Relaxed structures from a DFT study of the reaction SiH2Cl2(g) → SiHCl2* + H* (dissociative adsorption) at two neighbouring rebonded atoms at a step's foot (bare Si and bare Si) on otherwise H-covered Si(001)-2×1 with rebonded SB steps

They can include metastable forms and reference structures, such as a clean host or a free molecule. Learned potentials proposed many of the starting structures, and made any amorphous part.

A slab (Cl2H92Si205), relaxed in r2SCAN+rVV10 with the first 128 atoms held:
299
Lattice="15.3748 0 0 0 30.7495 0 0 0 25" pbc="T T F"
H 1.922 0.789 6
H 5.766 0.789 6
H 9.609 0.789 6
H 13.453 0.789 6
H 1.922 3.055 6
H 5.766 3.055 6
H 9.609 3.055 6
H 13.453 3.055 6
H 1.922 4.633 6
H 5.766 4.633 6
H 9.609 4.633 6
H 13.453 4.633 6
H 1.922 6.899 6
H 5.766 6.899 6
H 9.609 6.899 6
H 13.453 6.899 6
H 1.922 8.476 6
H 5.766 8.476 6
H 9.609 8.476 6
H 13.453 8.476 6
H 1.922 10.742 6
H 5.766 10.742 6
H 9.609 10.742 6
H 13.453 10.742 6
H 1.922 12.32 6
H 5.766 12.32 6
H 9.609 12.32 6
H 13.453 12.32 6
H 1.922 14.586 6
H 5.766 14.586 6
H 9.609 14.586 6
H 13.453 14.586 6
H 1.922 16.164 6
H 5.766 16.164 6
H 9.609 16.164 6
H 13.453 16.164 6
H 1.922 18.43 6
H 5.766 18.43 6
H 9.609 18.43 6
H 13.453 18.43 6
H 1.922 20.007 6
H 5.766 20.007 6
H 9.609 20.007 6
H 13.453 20.007 6
H 1.922 22.273 6
H 5.766 22.273 6
H 9.609 22.273 6
H 13.453 22.273 6
H 1.922 23.851 6
H 5.766 23.851 6
H 9.609 23.851 6
H 13.453 23.851 6
H 1.922 26.117 6
H 5.766 26.117 6
H 9.609 26.117 6
H 13.453 26.117 6
H 1.922 27.695 6
H 5.766 27.695 6
H 9.609 27.695 6
H 13.453 27.695 6
H 1.922 29.961 6
H 5.766 29.961 6
H 9.609 29.961 6
H 13.453 29.961 6
Si 1.922 1.922 6.968
Si 5.766 1.922 6.968
Si 9.609 1.922 6.968
Si 13.453 1.922 6.968
Si 1.922 5.766 6.968
Si 5.766 5.766 6.968
Si 9.609 5.766 6.968
Si 13.453 5.766 6.968
Si 1.922 9.609 6.968
Si 5.766 9.609 6.968
Si 9.609 9.609 6.968
Si 13.453 9.609 6.968
Si 1.922 13.453 6.968
Si 5.766 13.453 6.968
Si 9.609 13.453 6.968
Si 13.453 13.453 6.968
Si 1.922 17.297 6.968
Si 5.766 17.297 6.968
Si 9.609 17.297 6.968
Si 13.453 17.297 6.968
Si 1.922 21.14 6.968
Si 5.766 21.14 6.968
Si 9.609 21.14 6.968
Si 13.453 21.14 6.968
Si 1.922 24.984 6.968
Si 5.766 24.984 6.968
Si 9.609 24.984 6.968
Si 13.453 24.984 6.968
Si 1.922 28.828 6.968
Si 5.766 28.828 6.968
Si 9.609 28.828 6.968
Si 13.453 28.828 6.968
Si 0 1.922 8.327
Si 3.844 1.922 8.327
Si 7.687 1.922 8.327
Si 11.531 1.922 8.327
Si 0 5.766 8.327
Si 3.844 5.766 8.327
Si 7.687 5.766 8.327
Si 11.531 5.766 8.327
Si 0 9.609 8.327
Si 3.844 9.609 8.327
Si 7.687 9.609 8.327
Si 11.531 9.609 8.327
Si 0 13.453 8.327
Si 3.844 13.453 8.327
Si 7.687 13.453 8.327
Si 11.531 13.453 8.327
Si 0 17.297 8.327
Si 3.844 17.297 8.327
Si 7.687 17.297 8.327
Si 11.531 17.297 8.327
Si 0 21.14 8.327
Si 3.844 21.14 8.327
Si 7.687 21.14 8.327
Si 11.531 21.14 8.327
Si 0 24.984 8.327
Si 3.844 24.984 8.327
Si 7.687 24.984 8.327
Si 11.531 24.984 8.327
Si 0 28.828 8.327
Si 3.844 28.828 8.327
Si 7.687 28.828 8.327
Si 11.531 28.828 8.327
Si -0.001 3.844 9.63
Si 3.842 3.844 9.63
Si 7.688 3.844 9.631
Si 11.529 3.844 9.631
Si 3.863 11.526 9.615
Si 7.67 11.526 9.617
Si 11.555 11.527 9.613
Si 15.357 11.527 9.615
Si 3.863 26.91 9.616
Si 7.668 26.91 9.616
Si 11.551 26.911 9.616
Si 15.355 26.911 9.616
Si 3.866 15.381 9.666
Si 7.664 15.381 9.669
Si 11.558 15.381 9.667
Si 15.35 15.38 9.669
Si 3.877 19.218 9.711
Si 7.655 19.218 9.711
Si 11.564 19.218 9.711
Si 15.341 19.218 9.711
Si 3.869 23.056 9.669
Si 7.663 23.056 9.669
Si 11.556 23.056 9.669
Si 15.35 23.056 9.669
Si 3.845 7.717 9.795
Si 7.687 7.718 9.795
Si 11.531 7.718 9.797
Si 15.373 7.717 9.794
Si 3.845 30.718 9.793
Si 7.685 30.718 9.794
Si 11.533 30.718 9.794
Si 15.372 30.719 9.794
Si 1.921 3.843 10.944
Si 5.764 3.841 10.943
Si 9.608 3.847 10.949
Si 13.451 3.844 10.945
Si 1.923 11.497 10.87
Si 9.615 11.501 10.866
Si 1.922 26.94 10.869
Si 9.609 26.94 10.869
Si 5.765 11.579 10.957
Si 13.456 11.582 10.957
Si 1.921 15.381 10.954
Si 9.612 15.385 10.951
Si 1.922 19.218 11.006
Si 9.61 19.219 11.007
Si 1.922 23.056 10.953
Si 9.609 23.056 10.953
Si 5.765 26.856 10.958
Si 13.453 26.857 10.958
Si 5.762 15.434 11.067
Si 13.453 15.428 11.074
Si 5.766 23.009 11.073
Si 13.453 23.009 11.073
Si 1.922 7.756 11.235
Si 5.767 7.769 11.245
Si 9.607 7.754 11.241
Si 13.453 7.776 11.245
Si 5.766 19.219 11.174
Si 13.453 19.218 11.175
Si 1.921 30.679 11.234
Si 5.764 30.656 11.242
Si 9.61 30.678 11.232
Si 13.452 30.659 11.245
Si 1.921 13.393 12.162
Si 9.619 13.398 12.157
Si 1.922 25.043 12.161
Si 9.609 25.043 12.161
Si 5.756 13.476 12.328
Si 13.452 13.471 12.339
Si 1.921 17.269 12.304
Si 9.61 17.27 12.306
Si 1.922 21.168 12.304
Si 9.609 21.168 12.304
Si 5.766 24.966 12.338
Si 13.453 24.966 12.338
Si 1.92 2.009 12.428
Si 5.763 1.998 12.422
Si 9.61 2.007 12.426
Si 13.451 2.004 12.427
Si 1.92 5.676 12.429
Si 5.765 5.678 12.43
Si 9.605 5.677 12.443
Si 13.45 5.684 12.428
Si 1.921 9.848 12.526
Si 9.623 9.852 12.521
Si 1.922 28.588 12.525
Si 9.609 28.588 12.525
Si 5.758 9.872 12.557
Si 13.455 9.879 12.553
Si 5.766 17.273 12.556
Si 13.452 17.272 12.558
Si 5.766 21.165 12.556
Si 13.453 21.164 12.556
Si 5.765 28.557 12.559
Si 13.453 28.557 12.559
Si 7.745 13.161 13.545
Si 3.844 2.635 13.641
Si 7.684 2.626 13.635
Si 11.531 2.638 13.643
Si 15.372 2.638 13.642
Si 3.843 5.046 13.643
Si 7.68 5.033 13.649
Si 11.532 5.049 13.649
Si 15.371 5.049 13.642
Si 0.061 13.134 13.568
Si 3.781 13.135 13.569
Si 11.47 13.131 13.574
Si 0.062 25.303 13.567
Si 3.781 25.303 13.567
Si 7.75 25.303 13.567
Si 11.469 25.303 13.567
Si 0.023 10.635 13.736
Si 3.818 10.635 13.739
Si 11.518 10.634 13.741
Si 7.711 10.67 13.696
Si 0.024 27.802 13.736
Si 3.82 27.802 13.736
Si 7.711 27.802 13.736
Si 11.507 27.802 13.736
Si 0.115 17.181 13.804
Si 3.728 17.182 13.804
Si 7.803 17.181 13.805
Si 11.415 17.178 13.808
Si 0.115 21.256 13.804
Si 3.728 21.256 13.804
Si 7.803 21.257 13.804
Si 11.415 21.256 13.804
Si 0.711 15.067 14.901
Si 3.132 15.069 14.902
Si 8.397 15.069 14.904
Si 10.818 15.063 14.907
Si 0.711 23.37 14.901
Si 3.132 23.37 14.901
Si 8.399 23.37 14.901
Si 10.82 23.369 14.901
H -0.001 2.111 15.039
H 3.844 2.108 15.038
H 7.683 2.098 15.032
H 11.53 2.108 15.039
H -0.001 5.575 15.04
H 3.842 5.57 15.041
H 11.536 5.573 15.047
Si 0.714 19.219 14.981
Si 3.129 19.219 14.981
Si 8.402 19.22 14.981
Si 10.816 19.218 14.981
H 7.664 5.527 15.054
H 0.037 10.142 15.145
H 3.806 10.143 15.149
H 11.52 10.135 15.145
H 0.04 28.293 15.146
H 3.804 28.293 15.146
H 7.727 28.293 15.145
H 11.491 28.293 15.146
Si 7.891 10.034 15.924
Cl 8.753 8.167 16.055
H 0.227 15.067 16.315
H 3.618 15.068 16.315
H 7.902 15.059 16.313
H 11.301 15.063 16.32
H 0.227 23.369 16.314
H 3.616 23.369 16.314
H 7.914 23.369 16.314
H 11.304 23.369 16.314
H 0.221 19.218 16.391
H 3.623 19.218 16.39
H 7.908 19.219 16.39
H 11.309 19.22 16.392
H 6.635 9.98 16.705
Cl 9.114 11.396 16.881

A slab (Cl2H92Si205), relaxed in r2SCAN+rVV10 with the first 128 atoms held:
299
Lattice="15.3748 0 0 0 30.7495 0 0 0 25" pbc="T T F"
H 1.922 0.789 6
H 5.766 0.789 6
H 9.609 0.789 6
H 13.453 0.789 6
H 1.922 3.055 6
H 5.766 3.055 6
H 9.609 3.055 6
H 13.453 3.055 6
H 1.922 4.633 6
H 5.766 4.633 6
H 9.609 4.633 6
H 13.453 4.633 6
H 1.922 6.899 6
H 5.766 6.899 6
H 9.609 6.899 6
H 13.453 6.899 6
H 1.922 8.476 6
H 5.766 8.476 6
H 9.609 8.476 6
H 13.453 8.476 6
H 1.922 10.742 6
H 5.766 10.742 6
H 9.609 10.742 6
H 13.453 10.742 6
H 1.922 12.32 6
H 5.766 12.32 6
H 9.609 12.32 6
H 13.453 12.32 6
H 1.922 14.586 6
H 5.766 14.586 6
H 9.609 14.586 6
H 13.453 14.586 6
H 1.922 16.164 6
H 5.766 16.164 6
H 9.609 16.164 6
H 13.453 16.164 6
H 1.922 18.43 6
H 5.766 18.43 6
H 9.609 18.43 6
H 13.453 18.43 6
H 1.922 20.007 6
H 5.766 20.007 6
H 9.609 20.007 6
H 13.453 20.007 6
H 1.922 22.273 6
H 5.766 22.273 6
H 9.609 22.273 6
H 13.453 22.273 6
H 1.922 23.851 6
H 5.766 23.851 6
H 9.609 23.851 6
H 13.453 23.851 6
H 1.922 26.117 6
H 5.766 26.117 6
H 9.609 26.117 6
H 13.453 26.117 6
H 1.922 27.695 6
H 5.766 27.695 6
H 9.609 27.695 6
H 13.453 27.695 6
H 1.922 29.961 6
H 5.766 29.961 6
H 9.609 29.961 6
H 13.453 29.961 6
Si 1.922 1.922 6.968
Si 5.766 1.922 6.968
Si 9.609 1.922 6.968
Si 13.453 1.922 6.968
Si 1.922 5.766 6.968
Si 5.766 5.766 6.968
Si 9.609 5.766 6.968
Si 13.453 5.766 6.968
Si 1.922 9.609 6.968
Si 5.766 9.609 6.968
Si 9.609 9.609 6.968
Si 13.453 9.609 6.968
Si 1.922 13.453 6.968
Si 5.766 13.453 6.968
Si 9.609 13.453 6.968
Si 13.453 13.453 6.968
Si 1.922 17.297 6.968
Si 5.766 17.297 6.968
Si 9.609 17.297 6.968
Si 13.453 17.297 6.968
Si 1.922 21.14 6.968
Si 5.766 21.14 6.968
Si 9.609 21.14 6.968
Si 13.453 21.14 6.968
Si 1.922 24.984 6.968
Si 5.766 24.984 6.968
Si 9.609 24.984 6.968
Si 13.453 24.984 6.968
Si 1.922 28.828 6.968
Si 5.766 28.828 6.968
Si 9.609 28.828 6.968
Si 13.453 28.828 6.968
Si 0 1.922 8.327
Si 3.844 1.922 8.327
Si 7.687 1.922 8.327
Si 11.531 1.922 8.327
Si 0 5.766 8.327
Si 3.844 5.766 8.327
Si 7.687 5.766 8.327
Si 11.531 5.766 8.327
Si 0 9.609 8.327
Si 3.844 9.609 8.327
Si 7.687 9.609 8.327
Si 11.531 9.609 8.327
Si 0 13.453 8.327
Si 3.844 13.453 8.327
Si 7.687 13.453 8.327
Si 11.531 13.453 8.327
Si 0 17.297 8.327
Si 3.844 17.297 8.327
Si 7.687 17.297 8.327
Si 11.531 17.297 8.327
Si 0 21.14 8.327
Si 3.844 21.14 8.327
Si 7.687 21.14 8.327
Si 11.531 21.14 8.327
Si 0 24.984 8.327
Si 3.844 24.984 8.327
Si 7.687 24.984 8.327
Si 11.531 24.984 8.327
Si 0 28.828 8.327
Si 3.844 28.828 8.327
Si 7.687 28.828 8.327
Si 11.531 28.828 8.327
Si 0.002 3.844 9.629
Si 3.845 3.844 9.63
Si 7.69 3.844 9.631
Si 11.53 3.844 9.631
Si 3.861 11.528 9.614
Si 7.66 11.527 9.613
Si 11.548 11.526 9.617
Si 15.354 11.526 9.616
Si 3.863 26.911 9.616
Si 7.668 26.911 9.616
Si 11.551 26.91 9.616
Si 15.355 26.91 9.616
Si 3.869 15.38 9.669
Si 7.661 15.381 9.668
Si 11.555 15.38 9.669
Si 15.352 15.381 9.667
Si 3.877 19.218 9.711
Si 7.655 19.218 9.711
Si 11.564 19.218 9.711
Si 15.342 19.218 9.711
Si 3.869 23.056 9.669
Si 7.663 23.056 9.669
Si 11.556 23.056 9.669
Si 15.35 23.056 9.669
Si -0.001 7.718 9.795
Si 3.847 7.718 9.795
Si 7.686 7.717 9.795
Si 11.532 7.718 9.795
Si -0.001 30.718 9.794
Si 3.846 30.719 9.795
Si 7.685 30.719 9.794
Si 11.533 30.719 9.794
Si 1.923 3.843 10.944
Si 5.767 3.844 10.945
Si 9.61 3.848 10.949
Si 13.455 3.841 10.943
Si 1.921 11.497 10.869
Si 9.601 11.503 10.864
Si 1.922 26.94 10.869
Si 9.609 26.94 10.869
Si 5.76 11.581 10.957
Si 13.451 11.577 10.96
Si 1.922 15.381 10.953
Si 9.607 15.385 10.952
Si 1.922 19.219 11.006
Si 9.609 19.218 11.007
Si 1.922 23.056 10.953
Si 9.609 23.056 10.953
Si 5.766 26.857 10.958
Si 13.453 26.856 10.958
Si 5.765 15.429 11.073
Si 13.455 15.432 11.068
Si 5.766 23.009 11.073
Si 13.453 23.009 11.073
Si 1.923 7.757 11.235
Si 5.767 7.777 11.245
Si 9.611 7.753 11.239
Si 13.452 7.769 11.244
Si 5.766 19.218 11.175
Si 13.453 19.219 11.174
Si 1.923 30.679 11.234
Si 5.766 30.659 11.245
Si 9.609 30.678 11.233
Si 13.455 30.656 11.243
Si 1.923 13.394 12.161
Si 9.6 13.398 12.158
Si 1.922 25.043 12.161
Si 9.609 25.043 12.161
Si 5.766 13.472 12.338
Si 13.46 13.475 12.331
Si 1.922 17.269 12.304
Si 9.609 17.27 12.306
Si 1.922 21.168 12.304
Si 9.609 21.168 12.304
Si 5.766 24.966 12.338
Si 13.453 24.966 12.338
Si 1.924 2.009 12.428
Si 5.767 2.004 12.427
Si 9.609 2.008 12.427
Si 13.456 1.999 12.423
Si 1.924 5.676 12.429
Si 5.769 5.684 12.428
Si 9.614 5.678 12.443
Si 13.454 5.678 12.428
Si 1.923 9.849 12.525
Si 9.594 9.852 12.514
Si 1.922 28.588 12.525
Si 9.609 28.588 12.525
Si 5.764 9.88 12.554
Si 13.461 9.87 12.561
Si 5.767 17.272 12.557
Si 13.453 17.273 12.556
Si 5.766 21.165 12.556
Si 13.453 21.165 12.556
Si 5.766 28.557 12.559
Si 13.453 28.556 12.559
Si 11.473 13.155 13.549
Si 0 2.636 13.641
Si 3.847 2.638 13.642
Si 7.688 2.638 13.643
Si 11.535 2.628 13.637
Si 0.001 5.047 13.642
Si 3.848 5.049 13.642
Si 7.687 5.05 13.649
Si 11.539 5.036 13.648
Si 0.064 13.136 13.568
Si 3.782 13.135 13.568
Si 7.748 13.133 13.573
Si 0.063 25.303 13.567
Si 3.781 25.303 13.567
Si 7.75 25.303 13.567
Si 11.469 25.303 13.567
Si 0.027 10.637 13.74
Si 3.822 10.636 13.737
Si 7.702 10.637 13.74
Si 11.504 10.66 13.698
Si 0.024 27.801 13.736
Si 3.82 27.802 13.736
Si 7.711 27.802 13.736
Si 11.507 27.802 13.736
Si 0.116 17.182 13.803
Si 3.729 17.181 13.804
Si 7.804 17.178 13.808
Si 11.416 17.18 13.806
Si 0.116 21.256 13.804
Si 3.728 21.256 13.804
Si 7.803 21.256 13.804
Si 11.416 21.256 13.804
Si 0.712 15.069 14.902
Si 3.132 15.068 14.902
Si 8.401 15.063 14.907
Si 10.821 15.067 14.905
Si 0.712 23.369 14.901
Si 3.132 23.37 14.901
Si 8.399 23.369 14.901
Si 10.82 23.37 14.901
H 0 2.109 15.038
H 3.846 2.112 15.039
H 7.687 2.108 15.04
H 11.536 2.1 15.034
H 0 5.574 15.039
H 3.845 5.575 15.04
H 7.682 5.574 15.048
Si 0.715 19.219 14.981
Si 3.129 19.219 14.981
Si 8.402 19.218 14.982
Si 10.817 19.219 14.981
H 11.557 5.534 15.052
H 0.044 10.145 15.149
H 3.808 10.142 15.145
H 7.701 10.138 15.144
H 0.04 28.293 15.146
H 3.804 28.293 15.146
H 7.727 28.293 15.146
H 11.492 28.293 15.146
Si 11.276 9.977 15.911
Cl 10.289 8.166 15.976
H 0.226 15.067 16.314
H 3.616 15.067 16.315
H 7.918 15.064 16.321
H 11.316 15.056 16.314
H 0.227 23.369 16.314
H 3.617 23.369 16.314
H 7.915 23.369 16.314
H 11.304 23.369 16.314
H 0.221 19.218 16.39
H 3.623 19.219 16.391
H 7.91 19.219 16.392
H 11.311 19.219 16.391
H 12.511 9.81 16.706
Cl 10.133 11.389 16.895

A slab (Cl2H92Si205), relaxed in r2SCAN+rVV10 with the first 128 atoms held:
299
Lattice="15.3748 0 0 0 30.7495 0 0 0 25" pbc="T T F"
H 1.922 0.789 6
H 5.766 0.789 6
H 9.609 0.789 6
H 13.453 0.789 6
H 1.922 3.055 6
H 5.766 3.055 6
H 9.609 3.055 6
H 13.453 3.055 6
H 1.922 4.633 6
H 5.766 4.633 6
H 9.609 4.633 6
H 13.453 4.633 6
H 1.922 6.899 6
H 5.766 6.899 6
H 9.609 6.899 6
H 13.453 6.899 6
H 1.922 8.476 6
H 5.766 8.476 6
H 9.609 8.476 6
H 13.453 8.476 6
H 1.922 10.742 6
H 5.766 10.742 6
H 9.609 10.742 6
H 13.453 10.742 6
H 1.922 12.32 6
H 5.766 12.32 6
H 9.609 12.32 6
H 13.453 12.32 6
H 1.922 14.586 6
H 5.766 14.586 6
H 9.609 14.586 6
H 13.453 14.586 6
H 1.922 16.164 6
H 5.766 16.164 6
H 9.609 16.164 6
H 13.453 16.164 6
H 1.922 18.43 6
H 5.766 18.43 6
H 9.609 18.43 6
H 13.453 18.43 6
H 1.922 20.007 6
H 5.766 20.007 6
H 9.609 20.007 6
H 13.453 20.007 6
H 1.922 22.273 6
H 5.766 22.273 6
H 9.609 22.273 6
H 13.453 22.273 6
H 1.922 23.851 6
H 5.766 23.851 6
H 9.609 23.851 6
H 13.453 23.851 6
H 1.922 26.117 6
H 5.766 26.117 6
H 9.609 26.117 6
H 13.453 26.117 6
H 1.922 27.695 6
H 5.766 27.695 6
H 9.609 27.695 6
H 13.453 27.695 6
H 1.922 29.961 6
H 5.766 29.961 6
H 9.609 29.961 6
H 13.453 29.961 6
Si 1.922 1.922 6.968
Si 5.766 1.922 6.968
Si 9.609 1.922 6.968
Si 13.453 1.922 6.968
Si 1.922 5.766 6.968
Si 5.766 5.766 6.968
Si 9.609 5.766 6.968
Si 13.453 5.766 6.968
Si 1.922 9.609 6.968
Si 5.766 9.609 6.968
Si 9.609 9.609 6.968
Si 13.453 9.609 6.968
Si 1.922 13.453 6.968
Si 5.766 13.453 6.968
Si 9.609 13.453 6.968
Si 13.453 13.453 6.968
Si 1.922 17.297 6.968
Si 5.766 17.297 6.968
Si 9.609 17.297 6.968
Si 13.453 17.297 6.968
Si 1.922 21.14 6.968
Si 5.766 21.14 6.968
Si 9.609 21.14 6.968
Si 13.453 21.14 6.968
Si 1.922 24.984 6.968
Si 5.766 24.984 6.968
Si 9.609 24.984 6.968
Si 13.453 24.984 6.968
Si 1.922 28.828 6.968
Si 5.766 28.828 6.968
Si 9.609 28.828 6.968
Si 13.453 28.828 6.968
Si 0 1.922 8.327
Si 3.844 1.922 8.327
Si 7.687 1.922 8.327
Si 11.531 1.922 8.327
Si 0 5.766 8.327
Si 3.844 5.766 8.327
Si 7.687 5.766 8.327
Si 11.531 5.766 8.327
Si 0 9.609 8.327
Si 3.844 9.609 8.327
Si 7.687 9.609 8.327
Si 11.531 9.609 8.327
Si 0 13.453 8.327
Si 3.844 13.453 8.327
Si 7.687 13.453 8.327
Si 11.531 13.453 8.327
Si 0 17.297 8.327
Si 3.844 17.297 8.327
Si 7.687 17.297 8.327
Si 11.531 17.297 8.327
Si 0 21.14 8.327
Si 3.844 21.14 8.327
Si 7.687 21.14 8.327
Si 11.531 21.14 8.327
Si 0 24.984 8.327
Si 3.844 24.984 8.327
Si 7.687 24.984 8.327
Si 11.531 24.984 8.327
Si 0 28.828 8.327
Si 3.844 28.828 8.327
Si 7.687 28.828 8.327
Si 11.531 28.828 8.327
Si 0 3.844 9.63
Si 3.843 3.844 9.63
Si 7.687 3.843 9.63
Si 11.531 3.843 9.63
Si 3.86 11.527 9.613
Si 7.671 11.524 9.621
Si 11.549 11.524 9.621
Si 15.357 11.527 9.613
Si 3.863 26.911 9.616
Si 7.668 26.911 9.616
Si 11.551 26.911 9.616
Si 15.355 26.911 9.616
Si 3.866 15.382 9.666
Si 7.661 15.381 9.668
Si 11.557 15.381 9.668
Si 15.352 15.382 9.667
Si 3.877 19.218 9.711
Si 7.654 19.218 9.711
Si 11.564 19.218 9.711
Si 15.342 19.218 9.711
Si 3.868 23.057 9.669
Si 7.662 23.057 9.669
Si 11.556 23.057 9.669
Si 15.35 23.057 9.669
Si 0 7.717 9.793
Si 3.843 7.717 9.793
Si 7.686 7.718 9.794
Si 11.534 7.717 9.794
Si 3.846 30.719 9.795
Si 7.685 30.719 9.795
Si 11.533 30.719 9.795
Si 15.373 30.719 9.795
Si 1.922 3.843 10.944
Si 5.765 3.842 10.944
Si 9.609 3.841 10.944
Si 13.453 3.843 10.944
Si 1.921 11.498 10.868
Si 9.61 11.494 10.889
Si 1.922 26.94 10.869
Si 9.609 26.94 10.869
Si 5.765 11.581 10.955
Si 13.453 11.58 10.957
Si 1.922 15.381 10.954
Si 9.609 15.388 10.951
Si 1.922 19.219 11.006
Si 9.609 19.219 11.007
Si 1.922 23.056 10.953
Si 9.609 23.057 10.953
Si 5.766 26.857 10.958
Si 13.453 26.857 10.958
Si 5.762 15.435 11.069
Si 13.456 15.433 11.07
Si 5.765 23.009 11.073
Si 13.453 23.009 11.073
Si 1.922 7.757 11.235
Si 5.764 7.772 11.24
Si 9.61 7.751 11.234
Si 13.455 7.773 11.241
Si 5.766 19.219 11.175
Si 13.453 19.219 11.175
Si 1.922 30.679 11.234
Si 5.765 30.659 11.245
Si 9.609 30.679 11.234
Si 13.453 30.659 11.245
Si 1.921 13.393 12.161
Si 9.61 13.404 12.161
Si 1.922 25.043 12.161
Si 9.609 25.043 12.161
Si 5.753 13.476 12.329
Si 13.464 13.475 12.33
Si 1.922 17.269 12.305
Si 9.609 17.271 12.307
Si 1.922 21.168 12.304
Si 9.609 21.169 12.304
Si 5.766 24.967 12.338
Si 13.453 24.967 12.338
Si 1.922 2.009 12.428
Si 5.765 2.003 12.427
Si 9.609 2.009 12.429
Si 13.453 2.003 12.426
Si 1.922 5.677 12.429
Si 5.765 5.682 12.427
Si 9.609 5.673 12.429
Si 13.453 5.682 12.426
Si 1.921 9.849 12.524
Si 9.614 9.825 12.549
Si 5.753 9.869 12.549
Si 1.922 28.588 12.525
Si 9.609 28.588 12.525
Si 13.461 9.869 12.553
Si 5.765 17.274 12.557
Si 13.453 17.273 12.557
Si 5.765 21.166 12.556
Si 13.453 21.165 12.556
Si 5.765 28.557 12.559
Si 13.453 28.557 12.559
Si 7.738 13.159 13.548
Si -0.001 2.638 13.642
Si 3.845 2.638 13.642
Si 7.686 2.638 13.642
Si 11.533 2.638 13.642
Si -0.001 5.049 13.642
Si 3.845 5.049 13.642
Si 7.686 5.049 13.642
Si 11.533 5.049 13.643
Si 0.064 13.133 13.569
Si 3.779 13.133 13.569
Si 11.479 13.155 13.552
Si 0.062 25.303 13.567
Si 3.781 25.303 13.567
Si 7.75 25.304 13.567
Si 11.469 25.304 13.567
Si 0.025 10.634 13.736
Si 3.818 10.635 13.736
Si 7.696 10.663 13.669
Si 11.523 10.656 13.694
Si 0.024 27.802 13.737
Si 3.82 27.802 13.737
Si 7.711 27.802 13.736
Si 11.507 27.802 13.736
Si 0.116 17.181 13.805
Si 3.728 17.181 13.805
Si 7.803 17.183 13.807
Si 11.416 17.183 13.807
Si 0.116 21.256 13.804
Si 3.728 21.256 13.804
Si 7.803 21.258 13.804
Si 11.415 21.258 13.804
Si 0.712 15.067 14.902
Si 3.132 15.068 14.903
Si 8.397 15.07 14.905
Si 10.82 15.069 14.905
Si 0.712 23.37 14.901
Si 3.132 23.37 14.901
Si 8.399 23.371 14.901
Si 10.819 23.371 14.901
H 0 2.111 15.039
H 3.844 2.111 15.039
H 7.687 2.112 15.04
H 11.532 2.111 15.039
H -0.001 5.575 15.04
H 3.845 5.575 15.04
H 7.687 5.576 15.039
H 11.532 5.576 15.04
Si 0.714 19.219 14.981
Si 3.129 19.219 14.981
Si 8.402 19.222 14.982
Si 10.817 19.222 14.982
H 0.038 10.142 15.145
H 3.806 10.142 15.145
H 0.04 28.293 15.146
H 3.804 28.293 15.146
H 7.727 28.293 15.146
H 11.491 28.293 15.146
H 9.639 12.188 15.794
H 9.424 9.775 16.241
H 0.226 15.067 16.315
H 3.618 15.067 16.315
H 7.909 15.055 16.317
H 11.306 15.057 16.317
H 0.227 23.369 16.314
H 3.617 23.369 16.314
H 7.914 23.37 16.314
H 11.304 23.37 16.314
H 0.221 19.219 16.391
H 3.623 19.219 16.391
H 7.908 19.222 16.392
H 11.31 19.222 16.392
Si 9.395 11.138 16.801
Cl 7.563 11.485 17.64
Cl 10.85 11.296 18.226
